Relaxed structures: Sr2Bi2O2Te3

One point defect at a time was put into Sr2Bi2O2Te3: Bi-on-Sr antisite; Te vacancy (4-fold site). The perfect cell has 27 atoms. Its lattice was held, and the atoms relaxed.

A neutral Bi-on-Sr antisite in Sr2Bi2O2Te3 (C2/m), 27-atom cell, relaxed in r2SCAN:
27
Lattice="-7.2167 -6.4466 0.0126 -7.2167 6.4466 0.0126 5.0787 0 -8.3165" pbc="T T T"
Te -2.216 -2.149 -8.235
Bi -0.103 -0.036 -7.201
Bi -7.32 2.184 -7.188
Bi -7.336 -2.149 -7.103
Te -5.338 4.298 -6.121
Te -5.475 -4.342 -5.923
Te -5.475 0.044 -5.923
O -8.463 -2.149 -5.314
O -1.218 -0.168 -5.291
O -8.435 2.317 -5.278
Sr -9.656 0.022 -4.885
Sr -2.44 2.127 -4.897
Bi -2.272 -2.149 -4.833
Sr -6.914 -2.149 -3.375
Sr 0.374 0.036 -3.374
Sr -6.843 2.113 -3.362
O -0.955 -2.149 -3.076
O -8.132 0.022 -2.956
O -0.916 2.127 -2.968
Te -3.966 4.298 -2.455
Te -3.946 -4.249 -2.315
Te -3.946 -0.049 -2.315
Bi -9.265 -0.007 -1.151
Bi -2.048 2.156 -1.163
Bi -2.06 -2.149 -1.095
Te -7.232 -6.427 0.012
Te -7.232 2.13 0.012

A neutral Bi-on-Sr antisite in Sr2Bi2O2Te3 (C2/m), 27-atom cell, relaxed in PBEsol:
27
Lattice="-7.1152 -6.3698 -0.0045 -7.1152 6.3698 -0.0045 4.9879 0 -8.1633" pbc="T T T"
Te -2.211 -2.123 -8.076
Bi -0.08 -0.046 -7.129
Bi -7.195 2.17 -7.133
Bi -7.224 -2.123 -7.05
Te -5.227 4.247 -5.967
Te -5.349 -4.283 -5.854
Te -5.349 0.036 -5.854
O -8.36 -2.123 -5.245
O -1.229 -0.158 -5.21
O -8.345 2.281 -5.214
Bi -2.303 -2.123 -4.759
Sr -9.531 0.022 -4.826
Sr -2.416 2.101 -4.822
Sr -6.836 -2.123 -3.338
Sr 0.351 0.027 -3.334
Sr -6.765 2.096 -3.338
O -0.942 -2.123 -3.015
O -8.021 0.021 -2.929
O -0.906 2.103 -2.925
Te -3.954 4.247 -2.395
Te -3.946 -4.188 -2.283
Te -3.946 -0.059 -2.283
Bi -9.167 -0.002 -1.111
Bi -2.052 2.126 -1.106
Bi -2.042 -2.123 -1.03
Te -7.113 -6.345 -0.009
Te -7.113 2.098 -0.009

A neutral Te vacancy (4-fold site) in Sr2Bi2O2Te3 (C2/m), 27-atom cell, relaxed in r2SCAN:
26
Lattice="-7.2167 -6.4466 0.0126 -7.2167 6.4466 0.0126 5.0787 0 -8.3165" pbc="T T T"
Te -2.245 -2.206 -8.29
Te 4.977 0 -8.261
Te -2.245 2.206 -8.29
Bi -7.292 -1.789 -7.087
Bi -0.082 0 -7.121
Bi -7.292 1.789 -7.087
Te -5.481 -4.251 -5.995
Te -5.481 4.251 -5.995
O -1.219 0 -5.359
O -8.361 -2.007 -5.257
O -8.361 2.007 -5.257
Sr -2.325 -2.251 -4.938
Sr -2.325 2.251 -4.938
Sr -9.71 0 -4.777
Sr 0.29 0 -3.384
Sr -6.857 -2.156 -3.302
Sr -6.857 2.156 -3.302
O -0.9 -2.166 -2.963
O -0.9 2.166 -2.963
O -8.082 0 -2.887
Te -4.014 0 -2.734
Te -3.958 -4.289 -2.346
Te -3.958 4.289 -2.346
Bi -2.127 -2.189 -1.233
Bi -2.127 2.189 -1.233
Bi -9.14 0 -1.074

A neutral Te vacancy (4-fold site) in Sr2Bi2O2Te3 (C2/m), 27-atom cell, relaxed in PBEsol:
26
Lattice="-7.1152 -6.3698 -0.0045 -7.1152 6.3698 -0.0045 4.9879 0 -8.1633" pbc="T T T"
Te -2.169 -2.19 -8.145
Te 4.851 0 -8.125
Te -2.169 2.19 -8.145
Bi -7.183 -1.829 -7.055
Bi -0.136 0 -7.059
Bi -7.183 1.829 -7.055
Te -5.37 -4.166 -5.951
Te -5.37 4.166 -5.951
O -1.251 0 -5.258
O -8.265 -2.007 -5.2
O -8.265 2.007 -5.2
Sr -2.333 -2.224 -4.84
Sr -2.333 2.224 -4.84
Sr -9.562 0 -4.732
Sr -6.774 -2.141 -3.284
Sr 0.274 0 -3.336
Sr -6.774 2.141 -3.284
O -0.886 -2.141 -2.923
O -7.955 0 -2.876
O -0.886 2.141 -2.923
Te -3.978 0 -2.537
Te -3.95 -4.273 -2.285
Te -3.95 4.273 -2.285
Bi -2.102 -2.151 -1.156
Bi -2.102 2.151 -1.156
Bi -9.035 0 -1.053
